Relaxed structures: P63/mmc Ti3Al(0001) on F-43m SiGe(110)

4 cells of Ti3Al(0001) on 5 of SiGe(110), with [11-20] along [001]; the film is strained by −1.7% and −3.7% in the plane and +1.4% along its normal. The learned potential PET-MAD placed the film on the substrate, for up to three pairs of terminations. DFT then relaxed up to 6 Å on each side of the interface, with the rest of the substrate held and the rest of the film rigid, and the same atoms of each slab alone.

The interface (20 Al, 60 Ge, 10 H, 60 Si and 60 Ti atoms), relaxed in r2SCAN+rVV10:
210
Lattice="0 5.5305 0 -19.5533 0 0 0 0 48" pbc="T T F"
H -17.591 3.64 6.843
H -13.681 3.64 6.843
H -9.77 3.64 6.843
H -5.86 3.64 6.843
H -1.949 3.64 6.843
H -19.54 0.519 6.872
H -15.629 0.519 6.872
H -11.718 0.519 6.872
H -7.808 0.519 6.872
H -3.897 0.519 6.872
Si -19.546 1.399 8.08
Si -15.635 1.399 8.08
Si -11.725 1.399 8.08
Si -7.814 1.399 8.08
Si -3.903 1.399 8.08
Ge -17.59 2.748 8.095
Ge -13.68 2.748 8.095
Ge -9.769 2.748 8.095
Ge -5.858 2.748 8.095
Ge -1.948 2.748 8.095
Ge -19.546 0.002 10.015
Ge -15.635 0.002 10.015
Ge -11.725 0.002 10.015
Ge -7.814 0.002 10.015
Ge -3.903 0.002 10.015
Si -17.592 4.153 10.014
Si -13.681 4.153 10.014
Si -9.771 4.153 10.014
Si -5.86 4.153 10.014
Si -1.95 4.153 10.014
Si -19.551 1.384 11.968
Si -15.64 1.384 11.968
Si -11.729 1.384 11.968
Si -7.819 1.384 11.968
Si -3.908 1.384 11.968
Ge -17.594 2.767 11.97
Ge -13.683 2.767 11.97
Ge -9.773 2.767 11.97
Ge -5.862 2.767 11.97
Ge -1.952 2.767 11.97
Ge -15.643 0 13.923
Ge -11.732 0 13.923
Ge -7.821 0 13.923
Ge -3.911 0 13.923
Ge 0 0 13.923
Si -17.598 4.148 13.923
Si -13.687 4.148 13.923
Si -9.777 4.148 13.923
Si -5.866 4.148 13.923
Si -1.955 4.148 13.923
Si -15.643 1.383 15.879
Si -11.732 1.383 15.879
Si -7.821 1.383 15.879
Si -3.911 1.383 15.879
Si 0 1.383 15.879
Ge -17.598 2.765 15.879
Ge -13.687 2.765 15.879
Ge -9.777 2.765 15.879
Ge -5.866 2.765 15.879
Ge -1.955 2.765 15.879
Ge -15.643 0 17.834
Ge -11.732 0 17.834
Ge -7.821 0 17.834
Ge -3.911 0 17.834
Ge 0 0 17.834
Si -17.598 4.148 17.834
Si -13.687 4.148 17.834
Si -9.777 4.148 17.834
Si -5.866 4.148 17.834
Si -1.955 4.148 17.834
Si -15.643 1.383 19.789
Si -11.732 1.383 19.789
Si -7.821 1.383 19.789
Si -3.911 1.383 19.789
Si 0 1.383 19.789
Ge -17.598 2.765 19.789
Ge -13.687 2.765 19.789
Ge -9.777 2.765 19.789
Ge -5.866 2.765 19.789
Ge -1.955 2.765 19.789
Ge -15.643 0 21.745
Ge -11.732 0 21.745
Ge -7.821 0 21.745
Ge -3.911 0 21.745
Ge 0 0 21.745
Si -17.598 4.148 21.745
Si -13.687 4.148 21.745
Si -9.777 4.148 21.745
Si -5.866 4.148 21.745
Si -1.955 4.148 21.745
Si -15.643 1.383 23.7
Si -11.732 1.383 23.7
Si -7.821 1.383 23.7
Si -3.911 1.383 23.7
Si 0 1.383 23.7
Ge -17.598 2.765 23.7
Ge -13.687 2.765 23.7
Ge -9.777 2.765 23.7
Ge -5.866 2.765 23.7
Ge -1.955 2.765 23.7
Si -9.778 4.119 25.645
Si -5.88 4.121 25.641
Ge -11.745 5.503 25.628
Ge -7.832 5.475 25.625
Ge -3.906 5.497 25.63
Ge -15.636 0.048 25.677
Ge -0.028 0.051 25.684
Si -1.961 4.138 25.68
Si -17.609 4.211 25.661
Si -13.695 4.151 25.669
Ge -9.755 2.626 27.519
Ge -5.916 2.6 27.492
Si -7.842 1.185 27.647
Si -11.734 1.345 27.57
Si -3.936 1.319 27.584
Si -15.644 1.544 27.575
Si -0.025 1.539 27.596
Ge -13.628 2.85 27.693
Ge -2.048 2.843 27.717
Ge -17.61 2.925 27.67
Ge -11.466 0.091 29.561
Ge -4.248 0.088 29.595
Ge -19.503 0.294 29.576
Ge -15.681 0.333 29.571
Si -9.815 3.633 29.635
Si -5.883 3.614 29.593
Ge -7.812 5.189 29.586
Si -17.589 4.198 29.746
Si -13.69 4.31 29.653
Si -1.993 4.312 29.681
Ti -7.958 3.432 31.649
Ti -12.918 0.497 31.717
Ti -5.374 1.948 31.722
Ti -10.361 2.053 31.725
Ti -15.307 4.609 31.729
Al -17.657 0.517 31.83
Ti -2.976 0.501 31.794
Ti -15.261 1.834 31.779
Ti -0.468 1.905 31.75
Al -12.847 3.266 31.826
Al -2.937 3.264 31.829
Ti -0.45 4.627 31.77
Ti -5.464 4.747 31.786
Ti -10.385 4.787 31.812
Al -7.906 0.699 31.874
Ti -17.674 3.191 32.044
Ti -11.967 1.894 34.038
Ti -7.04 1.986 34.05
Ti -19.251 0.53 34.084
Al -14.417 0.504 34.096
Ti -9.479 0.598 34.088
Al -4.623 0.565 34.093
Ti -2.177 1.934 34.093
Ti -14.398 3.26 34.075
Al -9.523 3.342 34.075
Ti -4.558 3.323 34.064
Ti -16.864 4.7 34.139
Ti -12.004 4.654 34.081
Ti -7.093 4.75 34.082
Ti -2.186 4.67 34.113
Ti -16.843 1.866 34.162
Al -19.328 3.286 34.156
Al -17.692 0.536 36.441
Ti -12.852 0.537 36.44
Al -7.916 0.536 36.441
Ti -3.076 0.537 36.44
Ti -15.246 1.906 36.443
Ti -10.35 1.946 36.442
Ti -5.47 1.906 36.443
Ti -0.573 1.946 36.442
Ti -17.741 3.302 36.44
Al -12.804 3.301 36.441
Ti -7.964 3.302 36.44
Al -3.027 3.301 36.441
Ti -15.238 4.711 36.442
Ti -10.358 4.671 36.443
Ti -5.461 4.711 36.442
Ti -0.581 4.671 36.443
Ti -19.262 0.536 38.803
Al -14.425 0.538 38.76
Ti -9.486 0.536 38.803
Al -4.648 0.538 38.76
Ti -16.867 1.909 38.806
Ti -11.977 1.932 38.806
Ti -7.09 1.909 38.806
Ti -2.2 1.932 38.806
Al -19.313 3.303 38.76
Ti -14.374 3.302 38.803
Al -9.536 3.303 38.76
Ti -4.598 3.302 38.803
Ti -16.865 4.697 38.806
Ti -11.979 4.674 38.806
Ti -7.088 4.697 38.806
Ti -2.202 4.674 38.806
Ti -12.902 0.536 41.077
Ti -3.125 0.536 41.077
Ti -15.213 1.854 41.073
Ti -5.436 1.854 41.073
Ti -10.326 1.98 41.074
Ti -0.55 1.98 41.074
Ti -17.79 3.301 41.077
Ti -8.014 3.301 41.077
Ti -10.325 4.619 41.073
Ti -0.548 4.619 41.073
Ti -15.214 4.745 41.074
Ti -5.438 4.745 41.074
Al -17.692 0.535 41.178
Al -7.915 0.535 41.178
Al -12.804 3.3 41.178
Al -3.027 3.3 41.178

The strained slab of P63/mmc Ti3Al(0001) alone (20 Al and 60 Ti atoms), relaxed in r2SCAN+rVV10:
80
Lattice="0 5.5305 0 -19.5533 0 0 0 0 23.04" pbc="T T F"
Al -17.708 0.547 6.785
Al -7.931 0.547 6.786
Al -12.82 3.312 6.786
Al -3.043 3.312 6.785
Ti -12.889 0.548 6.889
Ti -3.113 0.547 6.889
Ti -15.252 1.905 6.905
Ti -5.475 1.905 6.906
Ti -10.364 1.955 6.905
Ti -0.586 1.956 6.904
Ti -17.778 3.313 6.889
Ti -8.002 3.313 6.889
Ti -15.252 4.72 6.905
Ti -10.363 4.67 6.905
Ti -5.475 4.72 6.905
Ti -0.587 4.671 6.907
Ti -19.265 0.548 9.153
Al -14.443 0.548 9.19
Ti -9.489 0.547 9.153
Al -4.666 0.548 9.19
Ti -16.889 1.914 9.152
Ti -11.999 1.944 9.152
Ti -7.112 1.914 9.152
Ti -2.222 1.944 9.152
Al -19.331 3.313 9.19
Ti -14.377 3.313 9.153
Al -9.554 3.313 9.19
Ti -4.6 3.313 9.153
Ti -16.887 4.71 9.152
Ti -12 4.679 9.152
Ti -7.11 4.709 9.152
Ti -2.224 4.679 9.153
Al -17.711 0.543 11.519
Ti -12.871 0.544 11.518
Al -7.934 0.543 11.519
Ti -3.094 0.544 11.518
Ti -15.265 1.913 11.52
Ti -5.488 1.913 11.52
Ti -10.368 1.954 11.52
Ti -0.591 1.954 11.52
Ti -17.759 3.309 11.518
Al -12.822 3.308 11.519
Ti -7.982 3.309 11.518
Al -3.046 3.308 11.519
Ti -15.256 4.719 11.52
Ti -10.376 4.678 11.52
Ti -5.48 4.719 11.52
Ti -0.6 4.678 11.52
Al -14.443 0.545 13.837
Al -4.666 0.545 13.837
Al -19.331 3.311 13.837
Al -9.555 3.311 13.837
Ti -19.281 0.544 13.881
Ti -9.504 0.544 13.881
Ti -16.885 1.917 13.884
Ti -11.995 1.939 13.884
Ti -7.109 1.917 13.884
Ti -2.219 1.939 13.884
Ti -14.393 3.309 13.881
Ti -4.616 3.309 13.881
Ti -16.884 4.705 13.884
Ti -11.997 4.682 13.884
Ti -7.107 4.705 13.884
Ti -2.22 4.682 13.884
Ti -12.92 0.543 16.154
Ti -3.144 0.543 16.154
Ti -15.231 1.862 16.151
Ti -5.455 1.862 16.151
Ti -10.345 1.988 16.152
Ti -0.568 1.988 16.152
Ti -17.809 3.309 16.154
Ti -8.032 3.309 16.154
Ti -10.343 4.627 16.151
Ti -0.566 4.627 16.151
Ti -15.233 4.753 16.152
Ti -5.456 4.753 16.152
Al -17.71 0.543 16.256
Al -7.934 0.543 16.256
Al -12.822 3.308 16.256
Al -3.046 3.308 16.256
